Computed properties of NaAlSiSe4 (I-4)

This crystal was derived from AgAlSiSe4 (I-4; itself a constructed crystal) by replacing Ag by Na.

The geometry is from HSE06 (our DFT code, 420 eV cutoff) under symmetry constraints. Single-point runs followed with the hybrid DSH+SOC (our DFT code) and RPA@r2SCAN (VASP). Values from r2SCAN (our DFT code) follow a separate relaxation.

Computing times, on virtual CPUs of a shared Intel Xeon server
Method | k-points | One run
HSE06 (our DFT code) | 6×6×6 | 6 min on 4 CPUs
r2SCAN (our DFT code) | 6×6×6 | 1.8 min on 1 CPU
SCAN (VASP) | 6×6×6 | not given
v2-sregTM (VASP) | 6×6×6 | not given
DSH+SOC (our DFT code) | 4×4×4 | 6.8 min on 6 CPUs
RPA@r2SCAN (VASP) | n/a | not given
One run is the wall time to compute the 7-atom cell from scratch, at fixed geometry with those k-points, plus any analysis of its bands, orbitals and charges, which differs between methods. One run of DSH+SOC (our DFT code) leaves out the run for its permittivity. The RPA's time for a cell covers about twenty starts of its program, on the primitive cell and several k-meshes, which count as one run.

The cell's proportions changed by 32% as it relaxed. The RPA's numerical error is about 5 meV per atom in a crystal with a clear gap and 15 in one without, or at times three times that, so it doesn't resolve smaller differences. DSH is the doubly screened hybrid on PBE, with full exact exchange at short range, a share 1/ε∞ at long range, and a range that follows from the valence electrons' density. By the cell's electronic permittivity in r2SCAN, 1/ε∞ is 20.7%.

The crystal is tetragonal (I-4). Its primitive cell in extended XYZ format, in Å:
7
Lattice="-3.1973 3.1973 4.5442 3.1973 -3.1973 4.5442 3.1973 3.1973 -4.5442" pbc="T T T"
Al 3.197 0 2.272
Si 0 0 4.544
Se 4.457 1.784 1.27
Se 1.784 1.938 -1.27
Se -1.259 1.413 5.814
Se 1.413 1.259 3.274
Na 0 0 0

Na has 4 Se at 2.92 Å; Al has 4 Se at 2.40 Å; Si has 4 Se at 2.28 Å.

Property | HSE06 | r2SCAN | DSH+SOC | RPA@r2SCAN
Band gap (eV) | 3.80 | 3.21 | 4.40 | n/a
Formation energy (eV/atom) | −0.897 | −0.924 | n/a | −0.957
Volume per atom (Å³) | 26.55 | 26.31 | n/a | n/a
Harmonic-mean electron mass (m_e) | 0.786 | 0.756 | n/a | n/a
Harmonic-mean hole mass (m_e) | 1.23 | 1.26 | n/a | n/a

In HSE06 the gap is indirect.

At 0 K, PBEsol in our DFT code finds no imaginary vibration at the zone centre.